Relaxed structures from a DFT study of a free-standing (111) film of 5 cation layers cut from monoclinic (P21/c) HfO2; with 6 H2O taken up on each face per 49 Å² cell

They can include metastable forms, forms that only their symmetry keeps from distorting, and reference structures, such as a clean host or a free molecule. Many lattices were held, and may come from another functional. Learned potentials proposed many of the starting structures, and made any amorphous part.

A film (24 H, 20 Hf and 52 O atoms), relaxed in r2SCAN+rVV10:
96
Lattice="7.2621 0 0 -3.1046 6.6914 0 0 0 34.1" pbc="T T F"
H 3.961 3.131 6.996
O 0.214 5.645 7.83
O 3.863 2.832 7.903
H -0.549 6.161 8.125
H 0.175 4.889 8.449
H 3.931 3.647 8.519
H 4.672 1.506 8.599
H 1.304 6.652 8.636
H 2.366 2.313 8.667
H 0.844 2.637 9.04
O 4.957 0.68 9.052
O 1.576 1.985 9.144
H 3.294 5.336 9.244
H -1.349 3.667 9.303
O 3.952 4.712 9.581
O -0.465 3.551 9.671
H -2.047 5.673 9.88
H -0.453 2.006 10.222
O -1.227 6.095 10.259
O 1.618 5.337 10.622
O -0.322 1.187 10.771
O 3.547 2.076 10.988
Hf 5.021 0.575 11.33
Hf 1.737 1.169 11.313
Hf 3.186 4.148 11.534
Hf -0.155 4.648 11.492
O 1.286 3.165 11.927
O 5.196 4.175 12.05
O 0.082 6.587 12.348
O 3.069 5.944 12.545
O 5.434 1.619 13.087
O 1.106 0.969 13.307
O 3.241 3.39 13.546
O -0.126 4.356 13.697
Hf 5.229 3.389 14.037
Hf 1.375 2.917 14.181
Hf 6.486 0.238 14.296
Hf -0.482 6.438 14.413
O -2.367 5.482 14.75
O 1.502 6.477 14.923
O -0.472 2.189 15.154
O 2.374 1.491 15.418
O 1.808 3.93 15.896
O 4.645 3.23 16.103
O -0.418 5.594 16.359
O 3.447 6.637 16.532
Hf 1.56 5.672 16.907
Hf -2.32 5.179 16.96
Hf 2.809 2.52 17.141
Hf 6.19 2.027 17.195
O 4.304 1.062 17.569
O 0.906 2.105 17.742
O 3.105 4.469 17.998
O -1.319 3.769 18.205
O -1.886 6.208 18.683
O 0.961 5.511 18.947
O 6.249 1.222 19.178
O 2.855 2.218 19.351
Hf 0.97 1.262 19.688
Hf 4.369 0.77 19.805
Hf -0.887 4.782 19.92
Hf 2.521 4.31 20.065
O 0.614 3.344 20.404
O 4.509 4.31 20.555
O 2.487 0.039 20.793
O 2.316 6.08 21.014
O 4.682 1.755 21.556
O 0.406 1.113 21.752
O 2.555 3.523 22.05
O -0.798 4.535 22.174
Hf 0.644 3.051 22.609
Hf 4.565 3.551 22.567
Hf 5.834 0.434 22.771
Hf -1.249 6.531 22.788
O 4.202 5.623 23.112
O 0.81 6.513 23.33
O 6.133 2.363 23.479
O 1.714 1.604 23.843
H 0.941 5.694 23.879
H 2.535 2.026 24.222
O 0.955 4.149 24.43
O 3.798 2.986 24.519
H 1.838 4.033 24.799
H 4.456 2.362 24.856
O 5.897 0.328 25.049
O -1.089 5.714 24.956
H -0.357 5.062 25.06
H -1.879 5.385 25.433
H 6.445 1.047 25.465
H 3.076 6.193 25.502
H 3.819 4.05 25.581
H 0.312 2.811 25.651
H 1.035 1.54 25.982
O 3.885 4.866 26.197
O 0.27 2.057 26.273
H 3.789 4.567 27.104

A film (24 H, 20 Hf and 52 O atoms), relaxed in r2SCAN+rVV10:
96
Lattice="7.2621 0 0 -3.1046 6.6914 0 0 0 34.1" pbc="T T F"
H 3.906 3.071 7.016
O 0.394 5.576 7.793
H -0.394 6.129 7.828
O 3.783 2.771 7.92
H 3.898 3.583 8.542
H 0.183 4.882 8.463
H 4.613 1.496 8.608
H 1.39 6.62 8.63
H 2.235 2.316 8.68
O 4.996 0.693 9.04
O 1.472 2 9.203
H 0.732 2.702 9.224
H 3.271 5.247 9.238
H -1.293 3.493 9.322
O -0.388 3.641 9.613
O 3.97 4.665 9.568
H -0.329 1.036 9.749
H -1.962 5.668 9.829
O -1.166 6.104 10.226
O 1.645 5.323 10.606
O -0.29 0.965 10.711
O 3.566 2.064 10.961
Hf 5.011 0.563 11.338
Hf 1.758 1.16 11.304
Hf 3.202 4.138 11.527
Hf -0.137 4.634 11.46
O 1.292 3.144 11.924
O 5.206 4.202 12.042
O 0.097 6.584 12.339
O 2.988 5.878 12.61
O 5.536 1.632 13.021
O 1.103 0.945 13.288
O 3.273 3.3 13.52
O -0.108 4.358 13.686
Hf 5.25 3.381 14.023
Hf 1.383 2.908 14.164
Hf 6.499 0.226 14.291
Hf -0.477 6.429 14.4
O -2.365 5.463 14.738
O 1.493 6.543 14.93
O -0.467 2.195 15.142
O 2.336 1.473 15.423
O 1.845 3.949 15.854
O 4.65 3.22 16.088
O -0.409 5.567 16.338
O 3.457 6.638 16.517
Hf -2.317 5.174 16.947
Hf 1.563 5.676 16.891
Hf 2.811 2.52 17.121
Hf 6.192 2.028 17.179
O 4.302 1.062 17.558
O 0.904 2.134 17.733
O 3.107 4.472 17.981
O -1.331 3.765 18.198
O -1.871 6.218 18.657
O 0.963 5.511 18.929
O 6.254 1.213 19.159
O 2.858 2.222 19.334
Hf 0.972 1.267 19.672
Hf 4.37 0.772 19.789
Hf -0.885 4.787 19.904
Hf 2.522 4.313 20.047
O 0.613 3.347 20.39
O 4.509 4.324 20.541
O 2.488 0.044 20.777
O 2.31 6.081 21.002
O 4.691 1.764 21.534
O 0.408 1.116 21.736
O 2.557 3.521 22.032
O -0.796 4.541 22.158
Hf 0.644 3.056 22.594
Hf 4.566 3.556 22.55
Hf 5.835 0.437 22.754
Hf -1.249 6.535 22.771
O 4.202 5.627 23.097
O 0.808 6.526 23.315
O 6.134 2.367 23.464
O 1.713 1.608 23.83
H 0.941 5.707 23.864
H 2.537 2.031 24.202
O 0.956 4.16 24.41
O 3.798 2.985 24.5
H 4.455 2.361 24.837
H 1.836 4.039 24.786
O -1.09 5.716 24.938
O 5.897 0.329 25.032
H -0.356 5.065 25.041
H -1.88 5.387 25.416
H 6.447 1.046 25.45
H 3.077 6.193 25.482
H 0.299 2.817 25.647
H 3.816 4.049 25.563
H 1.039 1.544 25.907
O 0.285 2.047 26.248
O 3.882 4.866 26.177
H 3.777 4.569 27.084

A film (24 H, 20 Hf and 52 O atoms), relaxed in r2SCAN+rVV10:
96
Lattice="7.2621 0 0 -3.1046 6.6914 0 0 0 34.2" pbc="T T F"
H 3.98 3.126 7.018
O 3.876 2.83 7.925
O 0.216 5.652 7.862
H -0.537 6.151 8.212
H 3.943 3.646 8.539
H 0.207 4.878 8.459
H 4.685 1.506 8.625
H 2.377 2.309 8.689
H 1.316 6.653 8.658
O 4.969 0.68 9.076
H 0.854 2.633 9.065
O 1.587 1.982 9.169
H -1.336 3.663 9.319
H 3.305 5.335 9.267
O 3.962 4.71 9.605
O -0.456 3.54 9.695
H -2.04 5.667 9.904
H -0.444 1.995 10.243
O -1.217 6.091 10.276
O 1.626 5.332 10.643
O -0.311 1.177 10.793
O 3.557 2.072 11.011
Hf 1.746 1.164 11.335
Hf 5.03 0.571 11.354
Hf -0.147 4.643 11.512
Hf 3.194 4.144 11.556
O 1.295 3.159 11.949
O 5.204 4.176 12.074
O 0.09 6.582 12.369
O 3.073 5.937 12.57
O 5.447 1.617 13.107
O 1.114 0.964 13.329
O 3.25 3.381 13.567
O -0.116 4.352 13.718
Hf 5.238 3.386 14.06
Hf 1.383 2.913 14.202
Hf 6.495 0.235 14.318
Hf -0.474 6.433 14.433
O -2.359 5.477 14.772
O 1.509 6.479 14.944
O -0.464 2.186 15.177
O 2.376 1.484 15.442
O 1.819 3.928 15.913
O 4.654 3.227 16.125
O -0.408 5.584 16.376
O 3.457 6.635 16.552
Hf 1.569 5.67 16.925
Hf -2.309 5.179 16.984
Hf 6.2 2.023 17.215
Hf 2.816 2.516 17.159
O 4.313 1.061 17.588
O 0.91 2.115 17.77
O 3.114 4.466 18.014
O -1.316 3.763 18.23
O -1.863 6.217 18.7
O 0.969 5.514 18.96
O 6.258 1.19 19.2
O 2.865 2.213 19.364
Hf 0.974 1.269 19.719
Hf 4.372 0.768 19.823
Hf -0.88 4.783 19.94
Hf 2.531 4.3 20.075
O 0.614 3.352 20.418
O 4.516 4.318 20.559
O 2.494 0.047 20.822
O 2.243 6.046 21.074
O 4.736 1.754 21.569
O 0.418 1.146 21.784
O 2.579 3.433 22.014
O -0.782 4.543 22.213
Hf 0.663 3.075 22.644
Hf 4.56 3.546 22.589
Hf 5.818 0.409 22.791
Hf -1.243 6.547 22.795
O 4.203 5.647 22.971
O 6.131 2.356 23.545
O 0.779 6.598 23.498
O 1.67 1.591 23.911
H 0.95 5.712 23.959
O 1.21 4.213 24.325
H 2.404 1.967 24.421
H 2.168 4.065 24.51
O 3.827 3.464 24.555
H -2.152 4.834 24.953
O -1.537 5.603 24.98
O 6.132 0.002 25.057
H -1.086 2.537 25.168
H 4.283 2.962 25.248
H 3.942 6.384 25.17
H 6.045 0.793 25.644
H -0.875 5.415 25.692
H 0.74 4.429 25.791
O 5.925 2.403 26.127
H -0.751 2.981 26.64
O 0.274 4.645 26.666
H 0.898 5.162 27.182
